Relaxed structures from a DFT study of a Si dangling bond (backed by three O) near the interface of SiO2 on Si0.75Ge0.25(110) strained to Si

They can include metastable forms and reference structures, such as a clean host or a free molecule. Learned potentials proposed many of the starting structures, and made any amorphous part.

A reaction's end (FGe24H5O73Si128), relaxed in r2SCAN:
231
Lattice="10.8886 0 0 0 11.5491 0 -0.1192 0.8476 31.2664" pbc="T T T"
Si 1.509 4.098 0.547
Si 1.498 0.33 0.622
Si 7.936 2.168 0.638
Si 7.967 6.089 0.629
Si 1.463 7.904 0.644
Si 2.86 6.039 0.684
Si 2.727 9.887 0.702
Si 2.904 2.208 0.776
Si 6.686 4.142 0.834
Si 6.709 8.044 0.836
Si 8.072 9.945 0.802
Si 6.632 0.224 0.854
Si 0.005 0.308 2.505
Si 9.496 2.207 2.458
Si 0.018 4.125 2.454
Si 9.496 6.03 2.462
Ge 0.018 7.955 2.566
Si 9.541 9.928 2.615
Si 4.027 6.055 2.715
Si 3.988 9.911 2.692
Si 5.347 0.254 2.782
Si 4.048 2.19 2.79
Ge 5.404 4.131 2.808
Ge 5.394 8.002 2.79
Si 1.238 0.275 4.541
Si 8.16 2.198 4.465
Si 1.284 4.164 4.488
Si 8.201 6.049 4.491
Si 6.785 0.293 4.615
Ge 2.613 2.205 4.645
Si 2.667 6.052 4.605
Si 1.298 7.949 4.608
Ge 2.644 9.906 4.634
Ge 8.185 9.908 4.597
Si 6.856 4.135 4.657
Si 6.824 7.951 4.667
Si 10.85 0.249 6.508
Ge 9.465 2.174 6.479
Ge -0.021 4.154 6.493
Si 4.08 6.047 6.505
Si 9.496 6.092 6.464
Si 10.861 7.984 6.548
Si 5.457 0.261 6.558
Ge 4.075 2.212 6.59
Si 5.469 4.148 6.554
Si 5.433 7.975 6.567
Si 4.08 9.902 6.56
Si 9.511 9.894 6.577
Ge 8.123 6.065 8.422
Ge 1.343 0.271 8.47
Si 6.789 0.269 8.488
Si 2.701 2.224 8.531
Si 8.124 2.193 8.466
Si 1.333 4.11 8.478
Si 6.773 4.106 8.492
Ge 2.716 6.053 8.473
Si 1.336 7.999 8.475
Si 6.748 8.009 8.522
Si 2.737 9.878 8.499
Si 8.145 9.901 8.495
Si 9.488 2.19 10.392
Si -0.013 4.089 10.408
Si 4.075 6.088 10.43
Ge 9.542 6.065 10.398
Si 0.016 8.021 10.431
Si 9.512 9.902 10.412
Si -0.035 11.822 10.437
Ge 5.405 11.818 10.444
Si 4.011 2.205 10.466
Ge 5.416 4.127 10.459
Si 5.429 7.99 10.477
Si 4.034 9.866 10.468
Si 8.133 2.194 12.322
Si 2.679 2.19 12.396
Si 1.318 4.104 12.351
Si 6.782 4.096 12.413
Ge 2.676 6.067 12.353
Ge 8.135 6.055 12.385
Si 1.307 8.022 12.407
Si 6.744 7.995 12.434
Si 2.707 9.902 12.418
Ge 8.162 9.901 12.386
Si 1.343 11.808 12.359
Si 6.775 11.836 12.401
Si 4.056 2.173 14.306
Ge 9.519 2.219 14.254
Si 5.426 4.074 14.334
Si 0.008 4.154 14.297
Ge 4.1 6.068 14.333
Si 9.529 6.065 14.31
Ge 0.016 11.783 14.35
Si 5.419 11.827 14.323
Si -0.028 7.982 14.356
Si 5.426 8.035 14.395
Si 4.031 9.921 14.39
Si 9.486 9.867 14.375
Si 1.456 4.1 16.156
Ge 8.079 6.055 16.202
Si 2.777 2.169 16.265
Ge 8.201 2.194 16.274
Si 6.739 4.092 16.272
Si 2.728 6.036 16.267
Si 8.08 9.91 16.263
Si 1.352 11.85 16.34
Si 6.755 11.828 16.256
Ge 1.306 7.974 16.366
Si 6.693 8.02 16.39
Si 2.711 9.924 16.379
Si 0.188 4.195 18.074
Si 9.517 5.941 18.06
Si 4.111 2.181 18.219
Si 9.665 2.326 18.184
Si 5.44 4.11 18.244
Si 4.032 5.993 18.207
Si 9.412 9.97 18.173
Si 5.452 11.798 18.215
Si 10.666 7.975 18.256
Si -0.033 11.812 18.268
Si 5.29 7.946 18.368
Si 4.003 9.974 18.384
H 3.186 2.168 19.393
O 8.623 2.753 19.391
O 8.598 5.507 19.365
O 1.046 4.339 19.493
O 6.438 11.738 19.536
O 6.382 4.11 19.606
O 3.095 6.001 19.562
O 8.526 10.103 19.564
O 0.856 11.584 19.637
O 6.103 7.675 19.799
O 3.128 10.271 19.763
Si 7.963 4.13 19.944
Si 1.911 5.342 20.434
Si 0.277 7.926 20.538
Si 7.429 10.867 20.466
Si 1.776 10.648 20.591
O 1.006 6.547 21.02
O 1.079 9.254 21.014
H 9.841 7.963 21.186
Si 6.113 8.195 21.326
O 6.65 9.722 21.307
O 8.277 4.131 21.503
O 8.095 11.903 21.51
O 2.517 4.516 21.669
O 4.631 8.224 21.999
O 1.979 11.464 21.961
O 6.991 7.219 22.297
O 3.119 2.107 22.588
O 4.971 3.992 22.576
Si 3.376 3.697 22.737
Si 7.715 0.844 23.006
O 6.625 2.026 23.008
Si 8.741 4.605 22.955
O 9.198 6.168 23.02
Si 2.106 0.986 23.163
O 9.987 3.724 23.455
Si 8.107 7.277 23.489
O 0.73 1.695 23.641
Si 6.101 3.425 23.609
Si 4.448 8.341 23.605
O 8.425 8.871 23.664
O 9.053 1.277 23.773
O 7.388 4.384 23.837
O 7.029 11.165 23.767
O 3.206 9.282 23.983
Si 10.229 2.294 24.181
O 4.123 6.866 24.213
O 5.822 8.931 24.25
O 2.945 4.065 24.264
Si 7.231 9.72 24.4
O 2.706 11.784 24.472
H 0.377 9.225 24.825
O 0.795 10.088 24.84
O 5.352 3.291 25.046
Si 2.396 10.274 24.976
O 7.825 6.855 25.05
Si 3.903 3.806 25.556
Si 3.607 6.699 25.745
O 10.141 2.541 25.787
O 2.005 6.971 25.842
O 7.59 9.937 25.966
O 10.291 7.17 26.117
O 9.086 4.892 26.335
O 3.997 5.238 26.317
Si 8.815 6.484 26.283
F 6.588 0.752 26.432
O 3.265 2.688 26.513
O 2.879 10.03 26.511
O 4.371 7.841 26.584
Si 0.807 7.049 26.924
Si 9.478 3.446 26.955
Si 6.76 10.85 27.011
O 5.318 10.235 27.245
Si 4.059 9.257 27.299
O 8.148 2.814 27.632
O 8.142 7.054 27.634
O 1.389 1.322 27.793
Si 2.665 2.295 27.945
O 0.887 5.779 27.893
O 1.008 8.328 27.878
O 10.498 3.595 28.207
O 7.496 10.937 28.431
O 9.881 12.06 28.552
O 2.194 3.647 28.714
O 9.684 9.457 28.706
O 3.754 1.499 28.844
Si 0.809 4.476 28.822
O 7.398 4.966 28.932
O 3.825 8.86 28.855
Si 7.467 3.366 28.993
Si 7.432 6.564 28.994
Si 0.555 12.145 28.964
O 5.942 2.862 29.085
O 5.922 7.154 29.078
Si 0.359 9.202 29.054
O 1.119 10.632 29.13
Si 8.946 10.848 29.092
Si 4.812 2.078 29.918
Si 4.762 7.984 29.854
O 8.32 2.92 30.313
O 8.321 7.005 30.29
O 0.675 1.351 30.394
O 0.559 4.874 30.371
O 0.478 8.525 30.516
O 3.796 6.969 30.668
O 8.859 10.93 30.697
O 5.527 0.914 30.783
H 3.556 10.755 30.832
O 4.005 3.06 30.921
O 5.51 9.01 30.854
H 5.592 5.032 30.984

A reaction's end (FGe24H6O73Si128, net moment 1 μB), relaxed in HSE06:
232
Lattice="10.8886 0 0 0 11.5491 0 -0.1192 0.8476 31.2664" pbc="T T T"
Si 1.51 0.307 0.648
Si 1.513 4.081 0.566
Si 7.969 6.072 0.646
Si 7.946 2.154 0.652
Si 2.877 6.014 0.708
Si 1.498 7.887 0.671
Si 2.748 9.873 0.734
Si 2.909 2.192 0.794
Si 6.711 8.026 0.849
Si 8.084 9.921 0.816
Si 6.645 0.208 0.851
Si 6.696 4.124 0.854
Si 0.007 0.291 2.519
Si 9.504 2.192 2.472
Si 0.021 4.112 2.467
Si 9.501 6.016 2.474
Ge 0.022 7.943 2.573
Si 9.542 9.915 2.636
Si 4.042 6.034 2.735
Si 4.003 9.899 2.717
Si 5.365 0.236 2.787
Si 4.064 2.169 2.799
Ge 5.418 4.112 2.829
Ge 5.403 7.986 2.808
Si 1.241 0.261 4.55
Si 8.169 2.184 4.474
Si 1.292 4.153 4.493
Si 8.211 6.037 4.501
Si 6.794 0.282 4.623
Ge 2.619 2.19 4.649
Si 2.673 6.039 4.614
Si 1.305 7.935 4.614
Ge 2.65 9.895 4.65
Ge 8.192 9.895 4.616
Si 6.872 4.121 4.673
Si 6.834 7.935 4.683
Si 10.857 0.236 6.514
Ge 9.473 2.161 6.485
Ge -0.014 4.144 6.497
Si 4.088 6.036 6.509
Si 9.505 6.084 6.467
Si 5.464 0.251 6.561
Ge 4.083 2.202 6.593
Si 5.477 4.139 6.559
Si -0.019 7.974 6.552
Si 5.439 7.964 6.575
Si 4.09 9.892 6.57
Si 9.52 9.882 6.588
Ge 8.127 6.059 8.421
Ge 1.352 0.262 8.472
Si 6.796 0.261 8.487
Si 2.706 2.218 8.532
Si 8.128 2.185 8.468
Si 1.34 4.102 8.481
Si 6.779 4.097 8.493
Ge 2.722 6.046 8.474
Si 1.343 7.993 8.475
Si 6.752 8.003 8.526
Si 2.745 9.868 8.503
Si 8.149 9.893 8.498
Si 9.492 2.184 10.39
Si -0.009 4.082 10.404
Si 4.081 6.085 10.429
Ge 9.549 6.061 10.394
Si 0.022 8.02 10.426
Si 9.517 9.898 10.409
Si -0.033 11.818 10.433
Ge 5.407 11.812 10.439
Si 4.013 2.2 10.463
Ge 5.419 4.122 10.456
Si 5.434 7.985 10.479
Si 4.039 9.858 10.469
Si 8.136 2.192 12.315
Si 1.321 4.101 12.343
Ge 2.677 6.067 12.348
Si 1.347 11.804 12.349
Si 2.678 2.187 12.387
Si 6.787 4.093 12.406
Ge 8.138 6.054 12.379
Si 1.309 8.023 12.399
Si 6.746 7.993 12.434
Si 2.71 9.9 12.412
Ge 8.165 9.899 12.38
Si 6.779 11.836 12.393
Ge 9.525 2.22 14.245
Si 4.058 2.173 14.289
Si 5.424 4.073 14.316
Si 0.012 4.157 14.286
Ge 4.103 6.071 14.325
Si 9.534 6.068 14.3
Si -0.024 7.983 14.345
Ge 0.019 11.781 14.337
Si 5.418 11.828 14.308
Si 5.428 8.04 14.392
Si 4.033 9.923 14.38
Si 9.487 9.864 14.367
Si 1.464 4.104 16.136
Si 2.782 2.173 16.244
Si 6.741 4.095 16.244
Ge 8.072 6.063 16.184
Si 8.076 9.912 16.246
Si 6.755 11.829 16.235
Ge 8.199 2.197 16.261
Si 2.732 6.04 16.26
Si 1.36 11.855 16.319
Ge 1.308 7.977 16.354
Si 6.686 8.027 16.39
Si 2.712 9.929 16.364
Si 0.186 4.205 18.044
Si 9.515 5.947 18.036
Si 9.415 9.983 18.147
Si 4.12 2.186 18.189
Si 9.67 2.336 18.165
Si 5.45 4.11 18.21
Si 4.04 5.989 18.198
Si 10.658 7.983 18.234
Si -0.03 11.824 18.238
Si 5.453 11.802 18.188
Si 5.279 7.955 18.373
Si 3.997 9.986 18.369
O 8.609 5.509 19.347
H 3.199 2.178 19.363
O 8.657 2.767 19.393
O 1.035 4.352 19.463
O 8.539 10.131 19.538
O 6.44 11.744 19.504
O 6.4 4.102 19.562
O 3.116 5.962 19.556
O 0.852 11.6 19.607
O 3.123 10.303 19.741
O 6.07 7.698 19.814
Si 7.972 4.137 19.923
Si 1.903 5.341 20.408
Si 7.438 10.888 20.435
Si 0.28 7.938 20.513
Si 1.768 10.668 20.563
O 1.021 6.564 20.98
O 1.082 9.268 20.972
H 9.856 7.969 21.18
Si 6.102 8.237 21.334
O 6.67 9.747 21.281
O 8.241 4.152 21.491
O 8.097 11.938 21.47
O 2.466 4.503 21.656
O 1.941 11.483 21.936
O 4.629 8.302 22.014
O 6.964 7.263 22.32
O 3.081 2.104 22.603
O 4.918 3.993 22.557
Si 3.324 3.693 22.722
Si 8.69 4.634 22.943
Si 7.708 0.854 22.967
O 6.594 2.022 22.97
O 9.146 6.19 23.011
Si 2.039 0.992 23.149
O 9.931 3.767 23.465
Si 8.079 7.307 23.513
O 0.673 1.743 23.581
Si 6.063 3.419 23.55
Si 4.451 8.401 23.621
O 8.415 8.886 23.703
O 7.057 11.17 23.725
O 9.014 1.324 23.758
O 7.322 4.395 23.811
O 3.213 9.339 24.003
Si 10.191 2.332 24.167
O 2.915 4.086 24.249
O 4.111 6.919 24.202
O 5.826 8.963 24.274
Si 7.231 9.759 24.434
O 2.57 11.803 24.481
H 0.412 9.144 24.936
O 0.795 10.019 24.931
O 5.292 3.2 24.997
Si 2.385 10.29 25.018
O 7.829 6.855 25.069
H 5.255 1.546 25.388
Si 3.865 3.823 25.534
F 5.127 12.172 25.5
Si 3.616 6.718 25.731
O 10.124 2.556 25.777
O 2.008 6.918 25.852
O 7.593 10.003 25.984
O 10.3 7.152 26.144
O 9.066 4.89 26.348
O 4.059 5.25 26.259
Si 8.815 6.485 26.302
O 3.237 2.729 26.515
O 2.936 10.069 26.531
O 4.358 7.847 26.59
Si 0.821 7.032 26.94
Si 9.471 3.45 26.959
Si 6.786 10.912 27.09
Si 4.09 9.262 27.328
O 5.385 10.175 27.353
O 8.145 2.804 27.641
O 8.144 7.047 27.654
O 1.395 1.317 27.816
O 0.883 5.781 27.931
O 1.056 8.319 27.869
Si 2.66 2.302 27.953
O 10.493 3.6 28.206
O 7.53 10.805 28.534
O 9.905 12.007 28.594
O 2.185 3.647 28.721
O 3.775 1.523 28.827
Si 0.8 4.47 28.842
O 9.752 9.409 28.752
O 7.415 4.957 28.942
O 3.819 8.822 28.871
Si 7.48 3.362 29.011
Si 7.436 6.554 29.012
Si 0.579 12.116 28.987
O 5.954 2.865 29.104
O 5.923 7.125 29.102
Si 0.43 9.178 29.067
O 1.171 10.616 29.143
Si 8.993 10.781 29.147
Si 4.818 2.082 29.925
Si 4.763 7.959 29.87
O 8.329 2.919 30.328
O 8.32 6.985 30.311
O 0.703 1.319 30.415
O 0.562 4.849 30.394
O 0.568 8.493 30.518
O 3.803 6.943 30.691
O 5.527 0.919 30.791
O 8.93 10.874 30.755
O 3.995 3.048 30.926
O 5.507 8.978 30.877
H 3.581 10.747 30.868
H 5.6 5.01 31.007

A reaction's end (FGe24H6O73Si128, net moment 1 μB), relaxed in HSE06:
232
Lattice="10.8886 0 0 0 11.5491 0 -0.1192 0.8476 31.2664" pbc="T T T"
Si 1.51 4.096 0.559
Si 7.961 6.091 0.641
Si 1.508 0.328 0.661
Si 7.936 2.173 0.662
Si 2.858 6.04 0.693
Si 1.466 7.906 0.664
Si 2.731 9.885 0.734
Si 2.908 2.211 0.8
Si 8.052 9.944 0.821
Si 6.625 0.232 0.873
Si 6.685 4.144 0.855
Si 6.697 8.04 0.852
Si 0 0.308 2.524
Si 9.495 2.208 2.477
Si 0.014 4.127 2.463
Si 9.491 6.029 2.472
Ge 0.012 7.955 2.579
Si 9.536 9.93 2.623
Si 4.021 6.053 2.726
Si 3.989 9.912 2.717
Si 5.344 0.256 2.801
Si 4.052 2.192 2.809
Ge 5.406 4.135 2.829
Ge 5.388 7.998 2.808
Si 8.158 2.198 4.476
Si 1.279 4.167 4.494
Si 8.202 6.049 4.5
Si 1.232 0.274 4.554
Si 6.784 0.294 4.627
Si 2.662 6.051 4.613
Si 1.295 7.947 4.619
Ge 8.183 9.908 4.606
Ge 2.606 2.206 4.656
Si 6.861 4.136 4.674
Si 6.825 7.948 4.679
Ge 2.64 9.907 4.652
Si 10.847 0.247 6.517
Ge 9.464 2.172 6.487
Ge -0.024 4.155 6.499
Si 4.08 6.046 6.507
Si 9.496 6.094 6.468
Si 5.457 0.26 6.566
Ge 4.075 2.212 6.596
Si 5.469 4.149 6.562
Si 5.432 7.974 6.574
Si 10.86 7.984 6.556
Si 4.083 9.901 6.571
Si 9.51 9.892 6.584
Ge 8.12 6.066 8.423
Ge 1.345 0.269 8.474
Si 6.79 0.268 8.492
Si 2.7 2.224 8.535
Si 8.122 2.192 8.471
Si 1.334 4.109 8.482
Si 6.772 4.104 8.496
Ge 2.715 6.053 8.474
Si 1.337 8 8.477
Si 6.746 8.01 8.526
Si 2.739 9.875 8.505
Si 8.143 9.9 8.498
Si 9.487 2.188 10.391
Si -0.013 4.085 10.407
Si 4.076 6.089 10.429
Ge 9.545 6.065 10.395
Si 0.018 8.024 10.429
Si 9.512 9.902 10.41
Si -0.037 11.821 10.436
Ge 5.403 11.816 10.444
Si 4.009 2.203 10.466
Ge 5.414 4.126 10.459
Si 5.429 7.989 10.478
Si 4.035 9.862 10.47
Si 8.133 2.193 12.315
Si 1.319 4.101 12.346
Ge 2.674 6.067 12.349
Si 2.676 2.187 12.391
Si 6.783 4.094 12.409
Ge 8.136 6.054 12.38
Si 1.306 8.024 12.402
Si 6.744 7.994 12.431
Si 2.707 9.901 12.414
Ge 8.162 9.9 12.383
Si 1.345 11.804 12.352
Si 6.776 11.836 12.398
Ge 9.524 2.217 14.243
Si 4.057 2.17 14.293
Si 5.424 4.07 14.321
Si 0.012 4.154 14.29
Ge 4.102 6.068 14.326
Si 9.534 6.065 14.3
Si -0.026 7.981 14.348
Ge 0.018 11.779 14.34
Si 5.418 11.826 14.316
Si 5.427 8.037 14.388
Si 4.032 9.921 14.382
Si 9.486 9.863 14.371
Si 1.463 4.098 16.143
Si 2.782 2.167 16.249
Si 6.744 4.089 16.249
Ge 8.077 6.056 16.185
Si 6.756 11.826 16.244
Ge 8.204 2.192 16.26
Si 2.73 6.035 16.26
Si 8.078 9.909 16.254
Si 1.36 11.848 16.324
Ge 1.306 7.972 16.357
Si 6.691 8.021 16.381
Si 2.712 9.922 16.367
Si 9.518 5.937 18.04
Si 0.195 4.197 18.058
Si 4.12 2.178 18.195
Si 9.675 2.327 18.165
Si 5.451 4.102 18.216
Si 4.042 5.981 18.195
Si 10.657 7.974 18.241
Si 9.412 9.976 18.161
Si -0.027 11.814 18.246
Si 5.453 11.793 18.199
Si 5.287 7.943 18.358
Si 4 9.973 18.37
O 8.604 5.495 19.342
H 3.198 2.172 19.368
O 8.643 2.749 19.378
O 1.047 4.343 19.475
O 6.43 11.725 19.521
O 6.397 4.095 19.571
O 3.118 5.964 19.553
O 8.536 10.126 19.552
O 0.859 11.589 19.613
O 3.126 10.281 19.744
O 6.106 7.679 19.783
Si 7.972 4.121 19.921
Si 1.919 5.334 20.419
Si 0.286 7.924 20.517
Si 7.427 10.869 20.454
Si 1.773 10.654 20.568
O 1.031 6.555 20.988
O 1.081 9.258 20.979
H 9.861 7.952 21.183
Si 6.129 8.188 21.311
O 6.66 9.714 21.287
O 8.272 4.128 21.48
O 8.073 11.907 21.505
O 2.5 4.509 21.665
O 1.955 11.463 21.943
O 4.653 8.201 21.99
O 7.015 7.22 22.28
O 3.077 2.101 22.58
O 4.947 3.964 22.567
Si 3.352 3.684 22.731
Si 8.723 4.594 22.936
Si 7.696 0.832 23.005
O 6.599 2.005 23.019
O 9.192 6.15 23.012
Si 2.07 0.976 23.152
O 9.962 3.711 23.444
Si 8.116 7.268 23.484
O 0.695 1.679 23.636
Si 6.079 3.411 23.6
Si 4.472 8.325 23.593
O 8.443 8.858 23.661
O 9.027 1.275 23.772
O 7.363 4.376 23.805
O 7.029 11.141 23.759
O 3.265 9.306 23.959
Si 10.203 2.289 24.179
O 4.104 6.868 24.21
O 5.854 8.886 24.234
O 2.932 4.055 24.259
Si 7.244 9.699 24.393
O 2.671 11.777 24.46
H 0.475 9.108 24.728
O 0.836 9.99 24.793
O 5.338 3.293 25.04
O 7.842 6.849 25.046
Si 2.42 10.257 24.954
Si 3.889 3.804 25.55
Si 3.599 6.7 25.743
O 10.12 2.552 25.782
O 2 6.978 25.857
O 7.581 9.916 25.96
H 9.965 11.258 26.04
O 10.292 7.155 26.144
O 9.067 4.89 26.344
O 3.984 5.237 26.303
Si 8.811 6.481 26.292
F 6.597 0.736 26.422
O 3.253 2.692 26.513
O 2.901 10.025 26.49
O 4.373 7.834 26.58
Si 0.809 7.058 26.945
Si 9.476 3.453 26.961
Si 6.77 10.839 27.005
Si 4.071 9.251 27.293
O 5.33 10.228 27.25
O 8.129 7.048 27.64
O 8.161 2.82 27.665
O 1.397 1.327 27.83
O 0.906 5.803 27.926
O 1.004 8.343 27.888
Si 2.671 2.305 27.954
O 10.515 3.617 28.193
O 7.517 10.935 28.415
O 9.891 12.072 28.615
O 2.203 3.659 28.712
O 9.695 9.468 28.733
O 3.773 1.523 28.844
Si 0.82 4.486 28.829
O 3.838 8.856 28.848
Si 7.479 3.373 29.022
O 7.404 4.97 28.956
Si 7.429 6.565 29.007
Si 0.568 12.148 29.003
O 5.956 2.871 29.12
O 5.919 7.147 29.093
Si 0.368 9.211 29.073
Si 8.949 10.852 29.111
O 1.13 10.637 29.154
Si 4.816 2.091 29.936
Si 4.76 7.981 29.861
O 8.327 2.936 30.344
O 8.311 7.009 30.304
O 0.698 1.347 30.431
O 0.571 4.861 30.382
O 0.493 8.534 30.531
O 3.786 6.978 30.676
O 8.82 10.919 30.71
O 5.52 0.928 30.806
O 3.996 3.062 30.935
O 5.507 9 30.866
H 3.561 10.757 30.866
H 5.587 5.029 31.009

A reaction's end (FGe24H5O73Si128), relaxed in HSE06:
231
Lattice="10.8886 0 0 0 11.5491 0 -0.1192 0.8476 31.2664" pbc="T T T"
Si 1.503 0.326 0.649
Si 1.51 4.096 0.557
Si 7.964 6.091 0.641
Si 7.936 2.174 0.661
Si 2.86 6.039 0.692
Si 1.467 7.905 0.663
Si 2.73 9.885 0.73
Si 2.904 2.208 0.796
Si 8.061 9.948 0.812
Si 6.628 0.232 0.871
Si 6.686 4.146 0.854
Si 6.704 8.043 0.85
Si 0.001 0.309 2.519
Si 9.496 2.209 2.476
Si 0.016 4.127 2.462
Si 9.492 6.03 2.472
Ge 0.014 7.956 2.578
Si 9.538 9.931 2.619
Si 4.024 6.054 2.724
Si 3.989 9.913 2.713
Si 5.345 0.255 2.799
Si 4.051 2.19 2.804
Ge 5.405 4.134 2.827
Ge 5.391 8.001 2.805
Si 8.159 2.199 4.475
Si 1.282 4.168 4.493
Si 8.202 6.049 4.499
Si 1.233 0.275 4.551
Si 6.785 0.295 4.626
Si 2.665 6.053 4.611
Si 1.297 7.948 4.618
Ge 8.185 9.909 4.603
Ge 2.608 2.206 4.654
Si 6.86 4.136 4.672
Si 6.826 7.949 4.678
Ge 2.641 9.908 4.65
Si 10.848 0.248 6.514
Ge 9.465 2.173 6.486
Ge -0.023 4.156 6.497
Si 4.081 6.048 6.506
Si 9.496 6.095 6.467
Si 5.458 0.261 6.565
Ge 4.076 2.213 6.595
Si 5.47 4.151 6.561
Si 5.433 7.976 6.573
Si 10.861 7.985 6.554
Si 4.084 9.903 6.57
Si 9.511 9.893 6.582
Ge 8.121 6.067 8.422
Ge 1.345 0.27 8.472
Si 6.791 0.269 8.491
Si 2.7 2.226 8.534
Si 8.122 2.193 8.47
Si 1.334 4.11 8.481
Si 6.773 4.105 8.495
Ge 2.716 6.055 8.473
Si 1.337 8.002 8.476
Si 6.746 8.012 8.525
Si 2.739 9.876 8.503
Si 8.144 9.902 8.496
Si 9.488 2.19 10.39
Si -0.013 4.087 10.406
Si 4.077 6.091 10.428
Ge 9.545 6.066 10.394
Si 0.018 8.026 10.428
Si 9.512 9.904 10.409
Si -0.037 11.823 10.435
Ge 5.403 11.818 10.444
Si 4.009 2.205 10.465
Ge 5.414 4.128 10.458
Si 5.429 7.991 10.478
Si 4.035 9.864 10.469
Si 8.133 2.195 12.315
Si 1.319 4.103 12.346
Ge 2.674 6.07 12.349
Si 2.676 2.189 12.39
Si 6.783 4.096 12.409
Ge 8.135 6.056 12.38
Si 1.306 8.027 12.402
Si 6.743 7.996 12.432
Si 2.708 9.903 12.414
Ge 8.162 9.902 12.382
Si 1.344 11.806 12.351
Si 6.776 11.838 12.398
Ge 9.524 2.219 14.243
Si 4.056 2.173 14.293
Si 5.423 4.073 14.321
Si 0.011 4.156 14.29
Ge 4.102 6.07 14.326
Si 9.534 6.067 14.3
Si -0.027 7.984 14.348
Ge 0.018 11.781 14.341
Si 5.418 11.828 14.316
Si 5.427 8.039 14.39
Si 4.032 9.923 14.382
Si 9.486 9.865 14.37
Si 1.463 4.1 16.143
Si 2.782 2.169 16.25
Si 6.742 4.091 16.25
Ge 8.076 6.059 16.185
Si 6.755 11.828 16.244
Ge 8.202 2.195 16.26
Si 2.73 6.037 16.26
Si 8.078 9.911 16.253
Si 1.359 11.851 16.325
Ge 1.305 7.974 16.357
Si 6.69 8.024 16.385
Si 2.711 9.925 16.367
Si 9.518 5.939 18.04
Si 0.193 4.199 18.057
Si 4.12 2.181 18.196
Si 9.674 2.33 18.165
Si 5.45 4.106 18.217
Si 4.04 5.985 18.195
Si 10.656 7.977 18.24
Si 9.412 9.979 18.16
Si -0.028 11.817 18.248
Si 5.452 11.795 18.2
Si 5.283 7.947 18.363
Si 3.998 9.978 18.371
O 8.604 5.499 19.342
H 3.198 2.175 19.369
O 8.642 2.752 19.377
O 1.045 4.345 19.475
O 6.43 11.727 19.522
O 6.397 4.098 19.572
O 3.114 5.97 19.552
O 8.535 10.126 19.55
O 0.857 11.593 19.616
O 3.124 10.287 19.745
O 6.088 7.682 19.795
Si 7.972 4.125 19.921
Si 1.915 5.338 20.418
Si 0.283 7.928 20.518
Si 7.428 10.87 20.454
Si 1.771 10.658 20.571
O 1.025 6.557 20.988
O 1.081 9.26 20.979
H 9.857 7.959 21.183
Si 6.116 8.198 21.321
O 6.663 9.717 21.289
O 8.275 4.13 21.48
O 8.079 11.91 21.502
O 2.498 4.516 21.665
O 1.952 11.464 21.947
O 4.642 8.232 22.003
O 6.994 7.224 22.293
O 3.075 2.105 22.572
O 4.946 3.966 22.563
Si 3.351 3.687 22.728
Si 8.72 4.598 22.937
Si 7.699 0.834 23.001
O 6.61 2.014 23.011
O 9.184 6.156 23.01
Si 2.073 0.981 23.152
O 9.952 3.709 23.451
Si 8.105 7.27 23.488
O 0.698 1.684 23.638
Si 6.079 3.415 23.595
Si 4.456 8.345 23.607
O 8.429 8.86 23.662
O 7.018 11.148 23.748
O 9.031 1.263 23.777
O 7.358 4.386 23.803
O 3.23 9.303 23.98
Si 10.201 2.285 24.181
O 4.103 6.878 24.212
O 2.933 4.055 24.256
O 5.836 8.911 24.253
Si 7.237 9.711 24.392
O 2.684 11.789 24.46
H 0.415 9.194 24.807
O 0.813 10.063 24.848
O 5.338 3.291 25.034
Si 2.408 10.279 24.974
O 7.837 6.849 25.05
Si 3.892 3.804 25.546
Si 3.595 6.701 25.742
O 10.116 2.539 25.786
O 1.996 6.969 25.854
O 7.603 9.946 25.951
O 10.289 7.156 26.143
O 9.07 4.886 26.344
O 3.989 5.238 26.298
Si 8.811 6.478 26.293
F 6.585 0.746 26.431
O 3.258 2.694 26.512
O 2.905 10.041 26.504
O 4.361 7.835 26.586
Si 0.806 7.051 26.943
Si 9.475 3.448 26.962
Si 6.775 10.846 27.003
O 5.342 10.216 27.242
Si 4.073 9.255 27.297
O 8.13 7.045 27.641
O 8.159 2.819 27.665
O 1.405 1.321 27.821
O 0.899 5.795 27.923
O 1.006 8.335 27.888
Si 2.674 2.303 27.951
O 10.513 3.608 28.195
O 7.519 10.937 28.414
O 9.899 12.056 28.579
O 2.202 3.655 28.711
O 9.695 9.46 28.732
O 3.775 1.521 28.843
Si 0.818 4.479 28.828
O 3.843 8.864 28.853
Si 7.479 3.374 29.022
O 7.403 4.97 28.956
Si 7.43 6.565 29.008
Si 0.571 12.14 28.988
O 5.956 2.873 29.121
O 5.921 7.149 29.094
Si 0.369 9.204 29.071
O 1.132 10.63 29.149
Si 8.954 10.849 29.103
Si 4.816 2.091 29.936
Si 4.763 7.984 29.862
O 8.328 2.936 30.343
O 8.314 7.008 30.304
O 0.689 1.338 30.419
O 0.571 4.859 30.38
O 0.494 8.53 30.53
O 3.788 6.98 30.675
O 8.831 10.931 30.701
O 5.52 0.928 30.806
O 3.995 3.062 30.933
O 5.511 9.002 30.867
H 3.562 10.756 30.863
H 5.589 5.03 31.008
